Relaxed crystal structures

Ni5IrIn3Sn3 (Pmm2), relaxed in r2SCAN:
{"group": "Pmm2", "cell": {"a": 4.401, "b": 5.241, "c": 9.111}, "sites": [["Ni", "1a", 0, 0, 0], ["Ni", "2g", 0, 0.2471, 0.2441], ["Ni", "2g", 0, 0.2484, 0.7564], ["Ir", "1b", 0, 0.5, 0.5012], ["In", "1c", 0.5, 0, 0.1636], ["In", "1c", 0.5, 0, 0.8379], ["In", "1d", 0.5, 0.5, 0.3221], ["Sn", "1a", 0, 0, 0.4976], ["Sn", "1b", 0, 0.5, 0.0022], ["Sn", "1d", 0.5, 0.5, 0.675]]}

Ni5RhIn3Ge3 (Pmm2), relaxed in r2SCAN:
{"group": "Pmm2", "cell": {"a": 4.385, "b": 4.963, "c": 8.843}, "sites": [["Ni", "1a", 0, 0, 0], ["Ni", "2g", 0, 0.2503, 0.2438], ["Ni", "2g", 0, 0.255, 0.7597], ["Rh", "1b", 0, 0.5, 0.5093], ["In", "1c", 0.5, 0, 0.1605], ["In", "1c", 0.5, 0, 0.8289], ["In", "1d", 0.5, 0.5, 0.3365], ["Ge", "1a", 0, 0, 0.4935], ["Ge", "1b", 0, 0.5, 0.0041], ["Ge", "1d", 0.5, 0.5, 0.6744]]}

Ni5IrIn3Pb3 (Pmm2), relaxed in r2SCAN:
{"group": "Pmm2", "cell": {"a": 4.426, "b": 5.367, "c": 9.244}, "sites": [["Ni", "1a", 0, 0, 0], ["Ni", "2g", 0, 0.2456, 0.243], ["Ni", "2g", 0, 0.2417, 0.7556], ["Ir", "1b", 0, 0.5, 0.4951], ["In", "1c", 0.5, 0, 0.1651], ["In", "1c", 0.5, 0, 0.8417], ["In", "1d", 0.5, 0.5, 0.3188], ["Pb", "1a", 0, 0, 0.4968], ["Pb", "1b", 0, 0.5, 0.0013], ["Pb", "1d", 0.5, 0.5, 0.6769]]}

Ni5RhIn3Pb3 (Pmm2), relaxed in r2SCAN:
{"group": "Pmm2", "cell": {"a": 4.411, "b": 5.354, "c": 9.266}, "sites": [["Ni", "1a", 0, 0, 0], ["Ni", "2g", 0, 0.2456, 0.2421], ["Ni", "2g", 0, 0.2415, 0.756], ["Rh", "1b", 0, 0.5, 0.4958], ["In", "1c", 0.5, 0, 0.1654], ["In", "1c", 0.5, 0, 0.8409], ["In", "1d", 0.5, 0.5, 0.32], ["Pb", "1a", 0, 0, 0.4959], ["Pb", "1b", 0, 0.5, 0.0007], ["Pb", "1d", 0.5, 0.5, 0.6738]]}

Ni5IrIn3PbSn2 (Pmm2), relaxed in r2SCAN:
{"group": "Pmm2", "cell": {"a": 4.461, "b": 5.246, "c": 9.14}, "sites": [["Ni", "1a", 0, 0, 0], ["Ni", "2g", 0, 0.2466, 0.2425], ["Ni", "2g", 0, 0.2438, 0.7564], ["Ir", "1b", 0, 0.5, 0.4958], ["In", "1c", 0.5, 0, 0.1648], ["In", "1c", 0.5, 0, 0.8427], ["In", "1d", 0.5, 0.5, 0.3201], ["Sn", "1a", 0, 0, 0.4965], ["Sn", "1b", 0, 0.5, 0.0017], ["Pb", "1d", 0.5, 0.5, 0.6763]]}

Ni5RhIn3PbSn2 (Pmm2), relaxed in r2SCAN:
{"group": "Pmm2", "cell": {"a": 4.441, "b": 5.241, "c": 9.136}, "sites": [["Ni", "1a", 0, 0, 0], ["Ni", "2g", 0, 0.2464, 0.2421], ["Ni", "2g", 0, 0.2433, 0.7565], ["Rh", "1b", 0, 0.5, 0.4965], ["In", "1c", 0.5, 0, 0.1656], ["In", "1c", 0.5, 0, 0.842], ["In", "1d", 0.5, 0.5, 0.3211], ["Sn", "1a", 0, 0, 0.4957], ["Sn", "1b", 0, 0.5, 0.0013], ["Pb", "1d", 0.5, 0.5, 0.673]]}
